Relaxed surfaces of HfPbO4 (P2/c)

Miller indices refer to the conventional cell with roughly a = 4.9 Å, b = 5.8 Å, c = 5.4 Å, beta = 90.5°. A slab's termination, or an adsorbate's site, needn't be the most stable one. Unless it was free, the lattice is the bulk crystal's, which may come from another functional.

A (010) slab (4 Hf, 16 O and 4 Pb atoms), relaxed in r2SCAN:
24
Lattice="4.956 0 0 -0.0318 5.3479 0 0 0 25.4686" pbc="T T F"
O 3.702 2.905 7.519
O 1.207 5.117 7.519
Pb 2.47 1.337 8.035
Hf -0.024 4.011 8.735
O 3.849 0.319 9.253
O 1.091 2.355 9.253
O 3.852 3.047 10.377
O 1.056 4.975 10.377
Hf -0.008 1.337 10.829
Pb 2.454 4.011 11.669
O 3.635 0.459 12.101
O 1.305 2.215 12.101
O 3.62 3.133 13.367
O 1.289 4.889 13.367
Pb 2.47 1.337 13.8
Hf -0.024 4.011 14.64
O 3.868 0.373 15.091
O 1.072 2.301 15.091
O 3.833 2.993 16.216
O 1.075 5.029 16.216
Hf -0.008 1.337 16.733
Pb 2.454 4.011 17.433
O 3.718 0.231 17.95
O 1.223 2.443 17.95

A (11-1) slab (8 Hf, 32 O and 8 Pb atoms), relaxed in r2SCAN:
48
Lattice="7.2697 0 0 -3.357 6.923 0 0 0 26.721" pbc="T T F"
O -0.433 5.014 7.573
O 2.41 4.898 7.783
O 4.697 2.755 7.887
O 0.599 2.336 8.408
Pb 2.723 2.954 8.449
O 2.795 0.684 8.545
Hf 0.963 6.047 8.507
Hf -1.043 3.606 8.787
Pb 0.774 0.207 9.023
O 5.936 0.328 9.338
O -2.395 5.101 9.653
O 0.463 4.878 9.997
O 2.91 3.115 10.598
O 5.78 2.969 10.809
O 0.871 0.88 11.072
Pb 6.006 0.991 11.535
Hf 4.361 4.378 11.534
O 3.904 0.452 11.621
O 2.829 5.716 11.878
Hf 2.408 1.781 12.079
Pb 0.729 5.182 12.074
O -1.393 5.296 12.558
O 0.947 3.188 12.778
O 3.834 3.04 13.048
O 6.237 1.205 13.673
O 1.855 1.058 13.943
O 0.837 5.873 14.163
Hf 0.394 2.464 14.642
Pb -1.284 5.987 14.647
O 3.885 5.452 14.843
O -1.103 3.794 15.1
Pb 4.066 3.255 15.186
Hf 2.353 6.791 15.187
O 1.93 3.366 15.649
O 4.291 1.277 15.912
O -0.108 1.131 16.123
O -1.019 6.291 16.724
O 1.839 6.068 17.068
O 4.135 3.918 17.383
Pb 2.028 4.039 17.698
Hf 3.845 0.639 17.934
O 0.006 3.562 18.176
Hf -1.519 5.122 18.214
Pb 0.078 1.292 18.272
O 2.203 1.91 18.313
O 5.374 1.491 18.834
O -2.966 6.27 18.938
O -0.122 6.154 19.148

A (110) slab (6 Hf, 24 O and 6 Pb atoms), relaxed in r2SCAN:
36
Lattice="5.348 0 0 0.0295 7.694 0 0 0 25.1969" pbc="T T F"
O 2.462 7.288 7.519
O 0.357 3.37 7.661
O 4.995 0.545 8.275
O 3.129 4.255 8.256
Pb 4.023 6.226 8.28
Hf 4.189 2.406 8.379
O 0.495 5.739 9.172
O 2.335 1.997 9.262
Hf 1.394 3.87 9.295
Pb 1.411 0.084 9.405
O 5.014 2.874 10.11
O 3.158 6.713 10.205
O 2.245 4.059 11.237
O 0.403 0.188 11.335
Pb 3.996 3.067 12.013
Hf 4.055 6.943 12.017
O 3.063 1.154 12.127
O 4.913 5.096 12.132
O 0.465 2.598 13.065
O 2.315 6.54 13.07
Hf 1.323 0.751 13.18
Pb 1.381 4.627 13.183
O 4.975 7.506 13.862
O 3.133 3.635 13.96
O 2.219 0.981 14.992
O 0.363 4.82 15.087
Pb 3.967 7.61 15.792
Hf 3.983 3.824 15.902
O 3.042 5.697 15.935
O 4.882 1.955 16.024
Hf 1.189 5.288 16.818
Pb 1.355 1.468 16.917
O 2.249 3.439 16.94
O 0.383 7.149 16.922
O 5.02 4.324 17.535
O 2.916 0.406 17.677

A (120) slab (10 Hf, 40 O and 10 Pb atoms), relaxed in r2SCAN:
60
Lattice="5.348 0 0 0.059 11.5274 0 0 0 27.7174" pbc="T T F"
O 5.217 1.905 7.478
O 0.461 4.84 7.772
Hf 4.359 3.616 8.137
Pb 1.421 1.176 8.577
O 2.449 3.022 8.721
O 3.256 5.444 8.654
O 3.064 11.465 8.684
O 2.464 8.567 8.983
Pb 4.047 7.327 9.327
Hf 1.502 4.8 9.474
O 5.147 3.509 9.926
O 0.535 6.56 9.99
O 5.017 9.25 9.967
O 0.312 0.575 10.273
Hf 3.985 10.97 10.415
Pb 1.424 8.424 10.901
O 2.987 1.232 11.228
O 3.155 7.126 11.286
O 2.264 4.256 11.377
O 2.335 10.277 11.435
Pb 4.004 3.057 11.732
Hf 1.284 0.467 12.198
O 4.956 10.891 12.394
O 0.445 2.282 12.631
O 4.906 4.947 12.568
O 0.42 7.874 12.736
Hf 4.052 6.732 13.06
Pb 1.361 4.16 13.451
O 3.134 2.952 13.754
O 3.099 8.514 13.804
O 2.308 6.018 13.913
O 2.214 0.053 13.963
Pb 4.046 10.372 14.267
Hf 1.355 7.8 14.657
O 4.987 6.658 14.981
O 4.903 0.722 15.086
O 0.501 9.585 15.15
O 0.451 3.641 15.323
Hf 4.064 2.538 15.519
Pb 1.403 11.475 15.985
O 3.072 4.255 16.283
O 3.143 10.276 16.341
O 2.252 7.406 16.432
O 2.361 1.772 16.489
Pb 3.983 6.108 16.816
Hf 1.422 3.562 17.302
O 5.036 2.429 17.444
O 4.872 7.972 17.727
O 0.39 5.282 17.751
O 0.26 11.023 17.791
Hf 3.905 9.732 18.244
Pb 1.36 7.205 18.391
O 2.943 5.965 18.734
O 2.343 3.067 19.034
O 2.958 11.51 18.996
Pb 3.927 1.829 19.141
O 2.151 9.088 19.064
Hf 1.048 10.916 19.58
O 4.946 9.692 19.946
O 0.131 1.1 20.24
